Relaxed structures: Fd-3m CoAl2O4(100) on I-42d MgGeAs2(001)

1 cell of CoAl2O4(100) on 1 of MgGeAs2(001), with [011] along [100]; the film is strained by +4.2% and +4.2% in the plane and −3.9% along its normal. The learned potential PET-MAD placed the film on the substrate, for up to three pairs of terminations. DFT then relaxed up to 6 Å on each side of the interface, with the rest of the substrate held and the rest of the film rigid, and the same atoms of each slab alone.

The interface (18 Al, 16 As, 9 Co, 8 Ge, 8 Mg and 36 O atoms), relaxed in r2SCAN+rVV10:
95
Lattice="5.9442 0 0 0 5.9442 0 0 0 53.76" pbc="T T F"
As 3.683 4.065 6.583
Mg 5.734 3.307 7.927
Ge 3.319 5.505 8.293
As 4.549 1.358 9.367
As 1.437 4.604 9.476
Mg 2.975 2.927 10.804
Ge 0.002 0.025 10.878
As 1.339 1.486 12.233
As 4.605 4.458 12.233
Mg 2.972 0 13.617
Ge 0 2.972 13.617
As 4.458 1.633 15.001
As 1.486 4.311 15.001
Mg 0 0 16.384
Ge 2.972 2.972 16.384
As 1.633 1.486 17.768
As 4.311 4.458 17.768
Ge 2.972 0 19.152
Mg 0 2.972 19.152
As 4.458 1.339 20.536
As 1.486 4.605 20.536
Ge 0 0 21.92
Mg 2.972 2.972 21.92
As 1.365 1.482 23.27
As 4.599 4.45 23.318
Ge 0.033 2.953 24.654
Mg 2.91 5.921 24.708
As 4.511 1.584 26
As 1.348 4.369 26.144
Ge 3.032 2.989 27.236
Mg 5.56 5.755 27.76
O 3.917 4.31 28.184
As 1.759 1.281 28.466
Al 3.341 5.527 29.343
O 4.814 0.515 29.461
Co 1.917 2.199 30.56
O 3.382 4.854 31.026
Al 5.041 0.73 31.207
O 0.198 2.247 31.415
O 3.646 2.163 31.402
O 0.018 5.08 31.422
Al 4.797 3.7 31.498
Co 1.784 5.056 32.219
O 4.859 0.859 33.164
O 1.885 0.818 33.304
Al 0.386 2.127 33.296
Al 3.376 2.082 33.276
O 1.873 3.38 33.332
O 4.81 3.394 33.301
Co 4.856 5.139 34.233
O 0.595 2.076 35.131
O 3.169 2.12 35.132
Al 1.882 0.613 35.203
Al 1.882 3.585 35.202
O 0.595 5.048 35.273
O 3.168 5.092 35.273
Co 4.855 2.099 36.171
O 1.859 0.415 37.069
O 1.904 3.785 37.069
Al 0.397 5.072 37.14
Al 3.369 5.071 37.14
O 4.832 0.415 37.21
O 4.877 3.785 37.21
Co 1.882 2.1 38.109
O 3.567 5.048 39.006
O 0.197 5.093 39.007
Al 4.854 0.613 39.077
O 0.196 2.12 39.148
O 3.567 2.076 39.148
Al 4.854 3.585 39.078
Co 1.883 5.071 40.046
O 4.876 0.813 40.944
O 4.831 3.387 40.944
Al 0.397 2.098 41.015
Al 3.369 2.1 41.015
O 1.905 0.813 41.085
O 1.86 3.387 41.085
Co 4.774 5.074 41.981
Al 1.896 0.623 42.947
O 0.599 2.077 42.88
O 3.16 2.098 42.898
Al 1.884 3.593 42.945
O 0.597 5.107 42.883
O 3.124 5.078 43.073
Co 4.846 1.944 43.91
Al 0.287 5.087 44.654
O 1.737 3.811 44.785
O 4.821 0.272 44.91
O 1.772 0.434 44.9
O 4.964 3.714 44.857
Al 3.293 5.087 45.059
Co 1.311 2.142 45.814
Al 4.763 3.446 46.622
O 3.423 4.464 46.755
O 0.114 2.541 47.169

The strained slab of Fd-3m CoAl2O4(100) alone (18 Al, 9 Co and 36 O atoms), relaxed in r2SCAN+rVV10:
63
Lattice="5.9442 0 0 0 5.9442 0 0 0 32" pbc="T T F"
O 2.318 3.887 6.977
O 4.296 0.551 7.349
Al 3.226 5.205 7.495
Co 1.918 2.693 8.306
Al 4.875 0.712 9.052
O 0.196 2.229 9.224
O 0.046 5.12 9.212
O 3.576 2.259 9.313
O 3.507 4.991 9.257
Al 4.866 3.709 9.463
Co 1.73 5.078 10.171
O 4.844 0.877 11.027
O 1.867 0.831 11.206
Al 0.39 2.095 11.164
Al 3.362 2.108 11.163
O 1.855 3.386 11.223
O 4.872 3.39 11.229
Co 4.849 5.163 12.124
O 0.587 2.087 13.023
O 3.161 2.131 13.024
Al 1.873 0.624 13.094
Al 1.873 3.595 13.093
O 0.586 5.058 13.165
O 3.16 5.103 13.165
Co 4.847 2.11 14.063
O 1.851 0.425 14.96
O 1.896 3.796 14.96
Al 0.389 5.082 15.032
Al 3.36 5.081 15.031
O 4.823 0.425 15.102
O 4.869 3.796 15.102
Co 1.874 2.111 16
O 0.189 5.103 16.899
O 3.559 5.059 16.897
Al 4.845 0.623 16.968
O 0.188 2.131 17.039
O 3.558 2.086 17.04
Al 4.846 3.596 16.969
Co 1.875 5.082 17.938
O 4.868 0.824 18.835
O 4.823 3.397 18.835
Al 0.388 2.109 18.906
Al 3.361 2.11 18.907
O 1.897 0.824 18.977
O 1.851 3.397 18.977
Co 4.766 5.084 19.872
Al 1.888 0.633 20.839
O 0.59 2.087 20.772
O 3.151 2.108 20.789
Al 1.875 3.603 20.837
O 0.589 5.117 20.774
O 3.116 5.088 20.965
Co 4.838 1.954 21.802
Al 0.279 5.098 22.546
O 4.956 3.724 22.748
O 1.729 3.822 22.676
O 4.812 0.283 22.801
O 1.763 0.444 22.791
Al 3.284 5.098 22.95
Co 1.303 2.152 23.705
Al 4.754 3.456 24.514
O 3.414 4.474 24.647
O 0.106 2.551 25.06

The interface (18 Al, 16 As, 9 Co, 8 Ge, 8 Mg and 36 O atoms), relaxed in r2SCAN+rVV10:
95
Lattice="5.9442 0 0 0 5.9442 0 0 0 53.76" pbc="T T F"
As 3.683 4.065 6.714
Mg 5.734 3.307 8.057
Ge 3.319 5.505 8.424
As 4.549 1.358 9.498
As 1.437 4.604 9.607
Mg 2.975 2.927 10.935
Ge 0.002 0.025 11.009
As 1.339 1.486 12.364
As 4.605 4.458 12.364
Mg 2.972 0 13.748
Ge 0 2.972 13.748
As 4.458 1.633 15.132
As 1.486 4.311 15.132
Mg 0 0 16.515
Ge 2.972 2.972 16.515
As 1.633 1.486 17.899
As 4.311 4.458 17.899
Ge 2.972 0 19.283
Mg 0 2.972 19.283
As 4.458 1.339 20.667
As 1.486 4.605 20.667
Ge 0 0 22.051
Mg 2.972 2.972 22.051
As 1.326 1.484 23.43
As 4.559 4.516 23.44
Ge 5.901 2.978 24.754
Mg 3.053 0.16 24.902
As 1.481 4.342 26.008
As 4.487 1.832 26.376
Mg 5.935 5.848 27.462
Ge 2.621 2.941 27.605
As 1.969 0.978 28.654
O 5.196 4.838 28.919
O 2.464 3.98 29.169
Al 3.607 5.28 29.401
Co 0.672 4.227 30.119
O 3.729 5.857 31.106
Al 2.189 1.328 31.177
O 3.729 2.379 31.262
O 0.645 2.543 31.278
O 0.66 5.907 31.292
Al 5.129 1.232 31.402
Co 3.728 4.1 32.16
O 1.991 1.237 33.067
O 5.411 1.214 33.192
Al 0.73 2.732 33.166
O 2.026 4.2 33.208
O 5.4 4.205 33.232
Al 0.753 5.683 33.156
Co 3.665 1.234 34.133
O 0.723 2.919 35.023
O 0.767 5.493 35.025
Al 2.232 4.205 35.094
Al 5.205 4.205 35.095
O 3.695 2.918 35.166
O 3.739 5.492 35.165
Co 0.746 1.234 36.064
Al 3.719 2.721 37.033
O 2.433 4.228 36.962
O 5.006 4.183 36.962
Al 3.718 5.692 37.032
O 5.006 1.211 37.103
O 2.433 1.256 37.103
Co 0.747 4.206 38.001
O 3.74 2.521 38.9
O 3.696 5.891 38.898
Al 2.233 1.233 38.97
Al 5.204 1.233 38.969
O 0.767 2.52 39.04
O 0.723 5.89 39.041
Co 3.718 4.207 39.938
O 2.034 1.211 40.836
O 5.405 1.256 40.836
Al 0.746 2.72 40.907
Al 0.747 5.693 40.908
O 2.034 4.183 40.978
O 5.405 4.229 40.978
Co 3.72 1.242 41.837
O 0.744 2.914 42.79
O 3.691 2.933 42.846
O 0.75 5.494 42.785
O 3.727 5.492 42.842
Al 2.228 4.215 42.851
Al 5.22 4.198 42.854
Co 0.627 1.219 43.803
Al 3.716 2.718 44.677
O 2.508 4.237 44.713
O 4.978 4.192 44.741
Al 3.771 5.721 44.664
O 4.863 1.277 44.756
O 2.442 1.195 44.987
Co 0.802 4.235 46.065
Al 1.373 1.296 46.484
O 0.511 5.873 46.804
O 1.476 2.843 47.048

The strained slab of Fd-3m CoAl2O4(100) alone (18 Al, 9 Co and 36 O atoms), relaxed in r2SCAN+rVV10:
63
Lattice="5.9442 0 0 0 5.9442 0 0 0 32" pbc="T T F"
O 5.347 4.964 7.005
O 2.384 4.013 7.222
Al 3.775 4.863 7.509
Co 0.763 4.263 8.059
O 3.675 5.921 9.023
O 0.771 0.027 9.29
Al 5.205 1.234 9.32
Al 2.264 1.292 9.347
O 3.764 2.382 9.253
O 0.746 2.502 9.264
Co 3.711 4.117 10.145
O 5.425 1.213 11.149
O 2.022 1.246 11.161
Al 0.734 2.743 11.152
O 2.03 4.21 11.216
O 5.398 4.216 11.213
Al 0.758 5.69 11.153
Co 3.727 1.242 12.157
O 0.722 2.928 13.025
O 0.766 5.502 13.026
Al 2.23 4.214 13.096
Al 5.203 4.214 13.096
O 3.694 2.927 13.167
O 3.738 5.501 13.167
Co 0.745 1.243 14.065
Al 3.718 2.729 15.034
O 2.431 4.236 14.963
O 5.004 4.191 14.963
Al 3.716 5.701 15.034
O 5.005 1.22 15.104
O 2.431 1.265 15.104
Co 0.746 4.214 16.003
O 3.738 2.53 16.901
O 3.694 5.9 16.9
Al 2.231 1.242 16.971
Al 5.202 1.242 16.971
O 0.766 2.529 17.042
O 0.721 5.899 17.042
Co 3.717 4.215 17.94
O 2.032 1.219 18.838
O 5.403 1.264 18.838
Al 0.744 2.729 18.909
Al 0.746 5.702 18.909
O 2.033 4.192 18.979
O 5.403 4.237 18.979
Co 3.718 1.25 19.838
O 0.742 2.923 20.791
O 3.69 2.941 20.848
O 0.748 5.503 20.786
O 3.725 5.5 20.844
Al 2.227 4.223 20.852
Al 5.218 4.207 20.855
Co 0.626 1.228 21.804
Al 3.715 2.726 22.679
O 2.506 4.246 22.715
O 4.976 4.201 22.743
Al 3.769 5.729 22.665
O 4.861 1.285 22.758
O 2.441 1.204 22.989
Co 0.8 4.244 24.067
Al 1.371 1.304 24.485
O 0.509 5.882 24.806
O 1.475 2.851 25.05
